Relaxed structures: amorphous Ta73Ti27 oxide

A learned potential made each cell by melting and quenching, and DFT then relaxed it at 0 K.

A cell of the glass, with its volume free (O71Ta22Ti8), relaxed in r2SCAN+rVV10:
101
Lattice="11.1203 0 0 0 11.1203 0 0 0 11.1203" pbc="T T T"
Ta 0.856 6.888 0.21
O 6.395 8.009 0.277
O 6.239 2.308 0.646
O 2.108 8.103 0.72
O 7.318 10.838 0.758
O 10.119 4.452 0.973
O 10.055 10.374 1.117
O 4.728 6.201 1.331
Ta 6.705 6.373 1.286
O 5.073 9.931 1.305
O 10.551 1.85 1.417
O 3.837 3.259 1.547
Ti 3.18 9.497 1.472
O 1.472 3.372 1.698
O 6.862 4.586 1.935
O 8.441 7.004 1.875
O 0.12 6.607 2.025
Ta 5.872 3.037 2.306
Ta 10.743 3.478 2.444
O 2.373 10.624 2.506
Ta 9.966 0.469 2.631
Ta 6.418 10.749 2.561
O 2.556 5.592 2.939
O 5.432 1.112 2.997
Ti 9.759 6.575 2.998
O 3.599 8.314 2.976
Ta 4.148 6.585 3.071
O 6.175 7.031 3.187
O 8.22 11.117 3.186
Ta 2.717 3.689 3.257
O 7.281 2.677 3.508
O 9.421 4.758 3.46
O 4.7 4.146 3.555
O 9.793 2.266 3.704
O 0.161 11.022 3.733
O 2.464 1.897 3.916
O 6.187 9.508 3.945
O 0.774 3.954 3.992
Ti 2.091 0.179 4.213
O 9.885 7.796 4.371
Ta 8.464 3.452 4.817
Ti 6.09 7.944 4.925
O 3.8 10.861 4.878
O 4.736 6.386 5.032
O 2.929 4.28 5.276
O 6.895 4.461 5.366
Ta 4.97 4.459 5.634
O 1.004 6.272 5.622
O 5.013 2.494 5.662
Ti 1.085 4.51 5.772
O 7.601 7.64 5.769
Ta 4.986 0.67 5.976
O 9.73 4.41 6.025
Ti 9.368 8.208 6.04
O 1.449 10.947 5.973
O 8.492 2.038 6.053
O 6.733 0.074 6.197
O 5.057 8.703 6.408
O 9.095 9.932 6.432
O 1.261 2.78 6.69
O 0.278 8.653 6.894
Ti 8.402 0.457 6.964
O 4.773 4.715 7.422
O 9.809 6.855 7.372
O 2.772 7.106 7.403
Ta 0.875 6.875 7.539
O 10.566 0.717 7.563
Ta 0.847 10.354 7.597
O 4.288 0.598 7.661
O 0.538 4.989 7.701
Ta 9.307 5.029 7.847
Ta 4.143 8.267 7.938
O 7.485 5.154 8.063
Ta 0.443 2.244 8.206
O 2.621 9.67 8.253
O 9.853 3.138 8.412
O 1.69 0.775 8.698
O 7.872 0.764 8.661
O 5.167 6.909 8.757
O 6.191 3.114 9.038
Ta 5.715 5.081 9.153
O 10.881 9.965 9.345
O 0.932 7.201 9.393
O 4.806 9.448 9.372
Ta 3.518 0.181 9.462
O 9.77 5.261 9.709
O 7.955 9.405 9.789
Ta 6.957 1.821 10.032
O 0.805 3.039 10.03
O 5.49 0.453 10.097
O 4.115 4.504 10.141
O 3.272 1.958 10.229
Ti 10.064 3.637 10.451
O 8.629 2.534 10.636
O 6.768 5.528 10.646
Ta 9.682 9.483 10.618
Ta 6.267 9.702 10.681
O 10.195 7.793 11.026
O 2.916 10.437 10.97
Ta 2.738 3.564 11.056
O 1.761 5.275 11.105
